Relaxed structures: BeZn3Te4

Biaxial strain was applied to BeZn3Te4 in the (001) plane. Positive strain is tensile. The atoms and the rest of the lattice relaxed, so that the only stress is the imposed one.

BeZn3Te4 (P-43m), relaxed in BLYP+D3(BJ)-ATM (our DFT code):
{"group": "P-43m", "cell": {"a": 5.958}, "sites": [["Be", "1a", 0, 0, 0], ["Te", "4e", 0.2371, 0.2371, 0.2371], ["Zn", "3c", 0, 0.5, 0.5]]}

BeZn3Te4 (P-43m), relaxed in TM (VASP):
{"group": "P-43m", "cell": {"a": 5.943}, "sites": [["Be", "1a", 0, 0, 0], ["Te", "4e", 0.2387, 0.2387, 0.2387], ["Zn", "3c", 0, 0.5, 0.5]]}

BeZn3Te4 (P-43m), -3% biaxial strain in the (001) plane, relaxed in r2SCAN (our DFT code):
{"group": "P-42m", "cell": {"a": 5.821, "c": 6.179}, "sites": [["Be", "1a", 0, 0, 0], ["Te", "4n", 0.239, 0.239, 0.2392], ["Zn", "1d", 0.5, 0.5, 0], ["Zn", "2f", 0, 0.5, 0.5]]}

BeZn3Te4 (P-43m), -3% biaxial strain in the (001) plane, relaxed in PBEsol (VASP):
{"group": "P-42m", "cell": {"a": 5.776, "c": 6.139}, "sites": [["Be", "1a", 0, 0, 0], ["Te", "4n", 0.2385, 0.2385, 0.2388], ["Zn", "1d", 0.5, 0.5, 0], ["Zn", "2f", 0, 0.5, 0.5]]}

BeZn3Te4 (P-43m), -3% biaxial strain in the (001) plane, relaxed in BLYP+D3(BJ)-ATM (our DFT code):
{"group": "P-42m", "cell": {"a": 5.779, "c": 6.147}, "sites": [["Be", "1a", 0, 0, 0], ["Te", "4n", 0.2369, 0.2369, 0.2372], ["Zn", "1d", 0.5, 0.5, 0], ["Zn", "2f", 0, 0.5, 0.5]]}

BeZn3Te4 (P-43m), -3% biaxial strain in the (001) plane, relaxed in TM (VASP):
{"group": "P-42m", "cell": {"a": 5.765, "c": 6.136}, "sites": [["Be", "1a", 0, 0, 0], ["Te", "4n", 0.2383, 0.2383, 0.2386], ["Zn", "1d", 0.5, 0.5, 0], ["Zn", "2f", 0, 0.5, 0.5]]}

BeZn3Te4 (P-43m), -1.5% biaxial strain in the (001) plane, relaxed in r2SCAN (our DFT code):
{"group": "P-42m", "cell": {"a": 5.911, "c": 6.091}, "sites": [["Be", "1a", 0, 0, 0], ["Te", "4n", 0.2391, 0.2391, 0.2392], ["Zn", "1d", 0.5, 0.5, 0], ["Zn", "2f", 0, 0.5, 0.5]]}

BeZn3Te4 (P-43m), -1.5% biaxial strain in the (001) plane, relaxed in PBEsol (VASP):
{"group": "P-42m", "cell": {"a": 5.866, "c": 6.048}, "sites": [["Be", "1a", 0, 0, 0], ["Te", "4n", 0.2387, 0.2387, 0.2388], ["Zn", "1d", 0.5, 0.5, 0], ["Zn", "2f", 0, 0.5, 0.5]]}

BeZn3Te4 (P-43m), -1.5% biaxial strain in the (001) plane, relaxed in BLYP+D3(BJ)-ATM (our DFT code):
{"group": "P-42m", "cell": {"a": 5.869, "c": 6.054}, "sites": [["Be", "1a", 0, 0, 0], ["Te", "4n", 0.237, 0.237, 0.2372], ["Zn", "1d", 0.5, 0.5, 0], ["Zn", "2f", 0, 0.5, 0.5]]}

BeZn3Te4 (P-43m), -1.5% biaxial strain in the (001) plane, relaxed in TM (VASP):
{"group": "P-42m", "cell": {"a": 5.855, "c": 6.037}, "sites": [["Be", "1a", 0, 0, 0], ["Te", "4n", 0.2385, 0.2385, 0.2387], ["Zn", "1d", 0.5, 0.5, 0], ["Zn", "2f", 0, 0.5, 0.5]]}

BeZn3Te4 (P-43m), +1.5% biaxial strain in the (001) plane, relaxed in r2SCAN (our DFT code):
{"group": "P-42m", "cell": {"a": 6.091, "c": 5.908}, "sites": [["Be", "1a", 0, 0, 0], ["Te", "4n", 0.2394, 0.2394, 0.2393], ["Zn", "1d", 0.5, 0.5, 0], ["Zn", "2f", 0, 0.5, 0.5]]}

BeZn3Te4 (P-43m), +1.5% biaxial strain in the (001) plane, relaxed in PBEsol (VASP):
{"group": "P-42m", "cell": {"a": 6.044, "c": 5.86}, "sites": [["Be", "1a", 0, 0, 0], ["Te", "4n", 0.239, 0.239, 0.2388], ["Zn", "1d", 0.5, 0.5, 0], ["Zn", "2f", 0, 0.5, 0.5]]}

BeZn3Te4 (P-43m), +1.5% biaxial strain in the (001) plane, relaxed in BLYP+D3(BJ)-ATM (our DFT code):
{"group": "P-42m", "cell": {"a": 6.047, "c": 5.86}, "sites": [["Be", "1a", 0, 0, 0], ["Te", "4n", 0.2372, 0.2372, 0.2371], ["Zn", "1d", 0.5, 0.5, 0], ["Zn", "2f", 0, 0.5, 0.5]]}

BeZn3Te4 (P-43m), +1.5% biaxial strain in the (001) plane, relaxed in TM (VASP):
{"group": "P-42m", "cell": {"a": 6.033, "c": 5.84}, "sites": [["Be", "1a", 0, 0, 0], ["Te", "4n", 0.2388, 0.2388, 0.2386], ["Zn", "1d", 0.5, 0.5, 0], ["Zn", "2f", 0, 0.5, 0.5]]}

BeZn3Te4 (P-43m), +3% biaxial strain in the (001) plane, relaxed in r2SCAN (our DFT code):
{"group": "P-42m", "cell": {"a": 6.181, "c": 5.813}, "sites": [["Be", "1a", 0, 0, 0], ["Te", "4n", 0.2395, 0.2395, 0.2392], ["Zn", "1d", 0.5, 0.5, 0], ["Zn", "2f", 0, 0.5, 0.5]]}

BeZn3Te4 (P-43m), +3% biaxial strain in the (001) plane, relaxed in PBEsol (VASP):
{"group": "P-42m", "cell": {"a": 6.134, "c": 5.76}, "sites": [["Be", "1a", 0, 0, 0], ["Te", "4n", 0.2391, 0.2391, 0.2387], ["Zn", "1d", 0.5, 0.5, 0], ["Zn", "2f", 0, 0.5, 0.5]]}

BeZn3Te4 (P-43m), +3% biaxial strain in the (001) plane, relaxed in BLYP+D3(BJ)-ATM (our DFT code):
{"group": "P-42m", "cell": {"a": 6.137, "c": 5.757}, "sites": [["Be", "1a", 0, 0, 0], ["Te", "4n", 0.2373, 0.2373, 0.2369], ["Zn", "1d", 0.5, 0.5, 0], ["Zn", "2f", 0, 0.5, 0.5]]}

BeZn3Te4 (P-43m), +3% biaxial strain in the (001) plane, relaxed in TM (VASP):
{"group": "P-42m", "cell": {"a": 6.122, "c": 5.733}, "sites": [["Be", "1a", 0, 0, 0], ["Te", "4n", 0.2389, 0.2389, 0.2386], ["Zn", "1d", 0.5, 0.5, 0], ["Zn", "2f", 0, 0.5, 0.5]]}

BeZn3Te4 (P-43m), +3% biaxial strain in the (001) plane, other dimensions held, relaxed in r2SCAN (our DFT code):
{"group": "P-42m", "cell": {"a": 6.181, "c": 6.001}, "sites": [["Be", "1a", 0, 0, 0], ["Te", "4n", 0.2396, 0.2396, 0.2396], ["Zn", "1d", 0.5, 0.5, 0], ["Zn", "2f", 0, 0.5, 0.5]]}

BeZn3Te4 (P-43m), +3% biaxial strain in the (001) plane, other dimensions held, relaxed in PBEsol (VASP):
{"group": "P-42m", "cell": {"a": 6.134, "c": 5.955}, "sites": [["Be", "1a", 0, 0, 0], ["Te", "4n", 0.2392, 0.2392, 0.2391], ["Zn", "1d", 0.5, 0.5, 0], ["Zn", "2f", 0, 0.5, 0.5]]}

BeZn3Te4 (P-43m), +3% biaxial strain in the (001) plane, other dimensions held, relaxed in BLYP+D3(BJ)-ATM (our DFT code):
{"group": "P-42m", "cell": {"a": 6.137, "c": 5.958}, "sites": [["Be", "1a", 0, 0, 0], ["Te", "4n", 0.2373, 0.2373, 0.2372], ["Zn", "1d", 0.5, 0.5, 0], ["Zn", "2f", 0, 0.5, 0.5]]}

BeZn3Te4 (P-43m), +3% biaxial strain in the (001) plane, other dimensions held, relaxed in TM (VASP):
{"group": "P-42m", "cell": {"a": 6.122, "c": 5.944}, "sites": [["Be", "1a", 0, 0, 0], ["Te", "4n", 0.2391, 0.2391, 0.239], ["Zn", "1d", 0.5, 0.5, 0], ["Zn", "2f", 0, 0.5, 0.5]]}
